Relaxed surfaces of PtSn3Cs2 (P-62m)

Miller indices refer to the conventional cell with roughly a = 8.1 Å, c = 4.3 Å. A slab's termination, or an adsorbate's site, needn't be the most stable one. Unless it was free, the lattice is the bulk crystal's, which may come from another functional.

A (10-10) slab (4 Cs, 2 Pt and 6 Sn atoms), relaxed in r2SCAN+rVV10 with the first 4 atoms held:
12
Lattice="4.2106 0 0 0 8.0251 0 0 0 27.9632" pbc="T T F"
Sn 2.105 4.88 12.009
Cs 0 0 12.823
Cs 0 4.013 15.14
Sn 2.105 0.867 15.954
Cs 0 7.936 8.437
Sn 2.105 4.752 8.906
Pt 0 4.035 10.501
Sn 2.105 2.275 10.576
Sn 2.105 6.288 17.387
Pt 0 0.023 17.462
Sn 2.105 0.74 19.058
Cs 0 3.923 19.526

A (21-30) slab (10 Cs, 5 Pt and 15 Sn atoms), relaxed in r2SCAN+rVV10 with the first 12 atoms held:
30
Lattice="4.2106 0 0 0 21.2323 0 0 0 29.7261" pbc="T T F"
Cs 0 18.199 12.828
Sn 2.105 10.411 13.444
Sn 2.105 1.844 13.656
Cs 0 13.649 13.704
Sn 2.105 7.461 14.011
Pt 0 9.1 14.579
Cs 0 4.55 15.455
Sn 2.105 17.994 16.07
Cs 0 0 16.33
Sn 2.105 9.427 16.282
Sn 2.105 15.044 16.638
Pt 0 16.683 17.206
Sn 2.105 14.389 8.113
Cs 0 20.602 8.487
Sn 2.105 17.345 8.832
Pt 0 15.685 9.341
Cs 0 11.81 10.171
Sn 2.105 2.512 10.549
Sn 2.105 15.284 11.048
Cs 0 5.554 11.386
Sn 2.105 20.987 11.595
Pt 0 1.512 11.992
Cs 0 12.247 17.871
Sn 2.105 4.023 18.521
Cs 0 7.149 18.677
Sn 2.105 16.868 18.962
Sn 2.105 1.2 19.402
Pt 0 2.886 19.822
Cs 0 19.554 20.633
Sn 2.105 3.418 21.527

A (11-20) slab (8 Cs, 4 Pt and 12 Sn atoms), relaxed in r2SCAN+rVV10 with the first 9 atoms held:
24
Lattice="4.2106 0 0 0 13.8998 0 0 0 31.0194" pbc="T T F"
Cs 0 2.317 13.07
Pt 0 6.95 13.07
Cs 0 11.583 13.07
Sn 2.105 6.95 14.804
Sn 2.105 1.502 16.215
Sn 2.105 12.398 16.215
Pt 0 0 17.082
Cs 0 4.633 17.082
Cs 0 9.267 17.082
Sn 2.105 1.48 8.066
Sn 2.105 12.42 8.066
Pt 0 0 9.017
Cs 0 4.341 9.2
Cs 0 9.559 9.2
Sn 2.105 0 10.747
Sn 2.105 5.468 12.149
Sn 2.105 8.432 12.149
Sn 2.105 0 18.831
Sn 2.105 5.483 20.15
Sn 2.105 8.417 20.15
Cs 0 2.515 20.877
Cs 0 11.385 20.877
Pt 0 6.95 21.066
Sn 2.105 6.95 22.848
